Relaxed structures: Fm-3m Al(111) on Pm-3m ThRh3(111)

13 cells of Al(111) on 3 of ThRh3(111), with [3-41] along [1-21]; the film is strained by −1.1% and −1.1% in the plane and +1.0% along its normal. The learned potential PET-MAD placed the film on the substrate, for up to three pairs of terminations. DFT then relaxed up to 6 Å on each side of the interface, with the rest of the substrate held and the rest of the film rigid, and the same atoms of each slab alone.

The interface (Al78Rh45Th15), relaxed in r2SCAN+rVV10:
138
Lattice="0 10.0303 0 -8.6865 -5.0152 0 0 0 38.4" pbc="T T F"
Th -5.793 3.34 7.464
Th -0.002 3.34 7.464
Th -2.897 8.356 7.464
Rh -7.197 -4.153 7.634
Rh -5.79 -1.719 7.636
Rh -7.272 0.85 7.635
Rh -4.302 0.862 7.634
Rh -1.481 0.85 7.635
Rh -8.685 3.297 7.636
Rh -2.894 3.297 7.636
Rh -4.376 5.865 7.635
Rh -1.406 5.878 7.634
Rh -7.26 -2.496 9.897
Rh -4.325 -2.495 9.893
Th -5.79 0 9.881
Rh -2.897 -0.026 9.901
Rh -7.22 2.52 9.893
Rh -4.364 2.519 9.897
Rh -1.429 2.52 9.893
Th -8.685 5.015 9.881
Rh -5.792 4.989 9.901
Th -2.894 5.015 9.881
Rh -0.001 4.989 9.901
Rh -1.469 7.534 9.897
Th -5.791 -3.343 12.232
Rh -7.239 -0.836 12.232
Rh -4.343 -0.836 12.232
Rh -1.448 -0.836 12.232
Rh -5.791 1.672 12.232
Th -2.896 1.672 12.232
Rh 0 1.672 12.232
Rh -7.239 4.179 12.232
Rh -4.343 4.179 12.232
Rh -1.448 4.179 12.232
Rh -2.896 6.687 12.232
Th 0 6.687 12.232
Rh -7.199 -4.141 14.613
Rh -5.803 -1.704 14.634
Rh -7.24 0.848 14.586
Rh -4.32 0.831 14.599
Rh -1.492 0.851 14.588
Rh -8.677 3.297 14.588
Rh -2.879 3.316 14.573
Th -5.758 3.356 14.61
Th -0.006 3.352 14.647
Rh -4.373 5.873 14.593
Rh -1.416 5.873 14.564
Th -2.9 8.336 14.637
Th -0.007 0.009 16.703
Th -2.87 5.04 16.714
Th -5.798 -0.002 16.825
Rh -2.868 -0.04 17.021
Rh -4.146 2.432 16.992
Rh -7.174 2.568 16.965
Rh -0.025 5.291 17.005
Rh -4.545 7.378 17.122
Rh -7.354 -2.526 17.177
Rh -5.807 5.001 17.388
Rh -1.482 2.565 17.498
Rh -1.418 7.6 17.508
Al -5.424 2.908 18.917
Al -3.544 -1.599 18.984
Al -8.431 -0.925 19.011
Al -3.194 1.126 19.09
Al -7.96 1.839 19.093
Al -6.178 -2.483 19.256
Al -0.374 1.624 19.44
Al -7.118 4.812 19.448
Al -4.417 5.608 19.381
Al -2.52 3.628 19.486
Al -1.791 6.219 19.488
Al -1.06 9.025 19.487
Al -5.776 0.208 19.787
Al -8.01 -2.132 21.604
Al -2.713 -0.594 21.576
Al -6.685 3.197 21.567
Al -7.443 0.56 21.732
Al -2.023 2.071 21.69
Al -4.067 4.034 21.684
Al -1.342 4.756 21.713
Al -6.019 5.972 21.676
Al -3.345 6.754 21.676
Al -0.667 7.482 21.704
Al -5.344 -1.417 21.764
Al -0.002 0.154 21.758
Al -4.63 1.387 21.751
Al -7.609 -3.685 24.014
Al -6.941 -0.984 24.014
Al -4.268 -0.213 24.014
Al -1.595 0.559 24.014
Al -6.273 1.716 24.014
Al -3.6 2.488 24.014
Al -0.927 3.259 24.014
Al -8.277 3.645 24.014
Al -5.604 4.417 24.014
Al -2.932 5.188 24.014
Al -0.259 5.96 24.014
Al -4.936 7.117 24.014
Al -2.264 7.889 24.014
Al -6.495 -2.527 26.334
Al -3.823 -1.756 26.334
Al -8.5 -0.598 26.334
Al -5.827 0.173 26.334
Al -3.154 0.945 26.334
Al -0.482 1.716 26.334
Al -7.832 2.102 26.334
Al -5.159 2.874 26.334
Al -2.486 3.645 26.334
Al -7.164 4.803 26.334
Al -4.491 5.574 26.334
Al -1.818 6.346 26.334
Al -1.15 9.046 26.334
Al -8.053 -2.144 28.648
Al -5.38 -1.373 28.648
Al -2.707 -0.601 28.648
Al -0.034 0.17 28.648
Al -7.384 0.556 28.648
Al -4.712 1.328 28.648
Al -2.039 2.099 28.648
Al -6.716 3.257 28.648
Al -4.043 4.028 28.648
Al -1.371 4.8 28.648
Al -6.048 5.957 28.648
Al -3.375 6.729 28.648
Al -0.703 7.5 28.648
Al -7.603 -3.683 30.98
Al -6.935 -0.983 30.98
Al -4.262 -0.211 30.98
Al -1.589 0.56 30.98
Al -6.267 1.717 30.98
Al -3.594 2.489 30.98
Al -0.921 3.261 30.98
Al -8.271 3.646 30.98
Al -5.599 4.418 30.98
Al -2.926 5.19 30.98
Al -0.253 5.961 30.98
Al -4.93 7.119 30.98
Al -2.258 7.89 30.98

The strained slab of Fm-3m Al(111) alone (Al78), relaxed in r2SCAN+rVV10:
78
Lattice="0 10.0303 0 -8.6865 -5.0152 0 0 0 25.6" pbc="T T F"
Al -6.454 -2.524 7.011
Al -3.781 -1.752 7.011
Al -8.459 -0.595 7.011
Al -5.786 0.177 7.011
Al -3.113 0.948 7.011
Al -0.44 1.72 7.011
Al -7.79 2.106 7.011
Al -5.118 2.877 7.011
Al -2.445 3.649 7.011
Al -7.122 4.806 7.011
Al -4.449 5.578 7.011
Al -1.777 6.349 7.011
Al -1.108 9.05 7.011
Al -8.028 -2.127 9.352
Al -5.355 -1.355 9.352
Al -2.683 -0.583 9.352
Al -0.01 0.188 9.352
Al -7.36 0.574 9.352
Al -4.687 1.346 9.352
Al -2.014 2.117 9.352
Al -6.692 3.274 9.352
Al -4.019 4.046 9.352
Al -1.346 4.817 9.352
Al -6.024 5.975 9.352
Al -3.351 6.746 9.352
Al -0.678 7.518 9.352
Al -7.585 -3.66 11.641
Al -6.917 -0.959 11.641
Al -4.244 -0.188 11.641
Al -1.571 0.584 11.641
Al -6.248 1.741 11.641
Al -3.576 2.513 11.641
Al -0.903 3.284 11.641
Al -8.253 3.67 11.641
Al -5.58 4.442 11.641
Al -2.907 5.213 11.641
Al -0.235 5.985 11.641
Al -4.912 7.142 11.641
Al -2.239 7.914 11.641
Al -6.471 -2.502 13.961
Al -3.798 -1.731 13.961
Al -8.476 -0.574 13.961
Al -5.803 0.198 13.961
Al -3.13 0.97 13.961
Al -0.457 1.741 13.961
Al -7.808 2.127 13.961
Al -5.135 2.898 13.961
Al -2.462 3.67 13.961
Al -7.139 4.827 13.961
Al -4.467 5.599 13.961
Al -1.794 6.371 13.961
Al -1.126 9.071 13.961
Al -8.028 -2.119 16.274
Al -5.356 -1.348 16.274
Al -2.683 -0.576 16.274
Al -0.01 0.195 16.274
Al -7.36 0.581 16.274
Al -4.688 1.353 16.274
Al -2.015 2.124 16.274
Al -6.692 3.281 16.274
Al -4.019 4.053 16.274
Al -1.347 4.825 16.274
Al -6.024 5.982 16.274
Al -3.351 6.753 16.274
Al -0.678 7.525 16.274
Al -7.579 -3.659 18.607
Al -6.911 -0.958 18.607
Al -4.238 -0.187 18.607
Al -1.565 0.585 18.607
Al -6.243 1.742 18.607
Al -3.57 2.514 18.607
Al -0.897 3.285 18.607
Al -8.247 3.671 18.607
Al -5.574 4.443 18.607
Al -2.902 5.214 18.607
Al -0.229 5.986 18.607
Al -4.906 7.143 18.607
Al -2.233 7.915 18.607
